Relaxed point defects in HfPtNi2 (P4/mmm)

Each is one defect in a periodic cell, named by the atoms that it adds and removes. Nearby atoms may have rearranged, and its site needn't be the most stable one. Unless it was free, the lattice is the bulk crystal's, which may come from another functional.

One Ni vacancy (Hf12Ni23Pt12), relaxed in r2SCAN:
47
Lattice="3.8443 -3.8443 -7.4923 -7.6885 3.8443 -3.7461 3.8443 7.6885 3.7461" pbc="T T T"
Hf -3.844 0.041 -11.185
Ni -1.878 -0.035 -9.367
Pt 1.912 -1.927 -7.472
Hf 0 0 -7.492
Pt -1.912 1.927 -7.512
Hf 0.014 3.853 -7.495
Ni 1.878 0.035 -5.618
Ni -3.843 1.923 -5.645
Ni -0.007 1.934 -5.614
Ni 3.843 1.9 -5.619
Ni -1.928 3.845 -5.634
Ni 1.922 3.844 -5.619
Ni -3.85 5.739 -5.637
Ni 0.001 5.788 -5.62
Pt 1.911 -1.917 -3.761
Hf 3.844 -0.041 -3.8
Hf -3.83 3.84 -3.751
Hf 0 7.734 -3.802
Hf -0.014 0.004 -3.742
Pt -1.922 1.922 -3.746
Pt 1.92 1.914 -3.739
Pt 5.766 1.922 -3.746
Hf 0 3.844 -3.744
Hf 3.83 3.835 -3.743
Pt -5.755 5.762 -3.731
Pt -1.917 5.769 -3.745
Pt 1.917 5.77 -3.742
Ni 1.922 0 -1.873
Ni -1.908 3.841 -1.859
Ni 1.908 3.842 -1.858
Ni 5.722 3.808 -1.873
Ni -3.85 5.766 -1.874
Ni 0 5.766 -1.873
Ni 3.85 5.767 -1.872
Ni -5.722 7.725 -1.873
Ni -1.908 7.691 -1.888
Ni 1.908 7.692 -1.887
Ni -0.001 1.921 -1.847
Hf 3.844 3.844 0
Pt -1.917 5.763 -0.004
Pt 1.917 5.764 -0.001
Hf 0 7.688 -0.002
Pt -1.92 9.619 -0.008
Hf 0 3.799 0.056
Ni 3.85 5.794 1.891
Ni 1.928 7.687 1.888
Ni 0.007 9.599 1.868
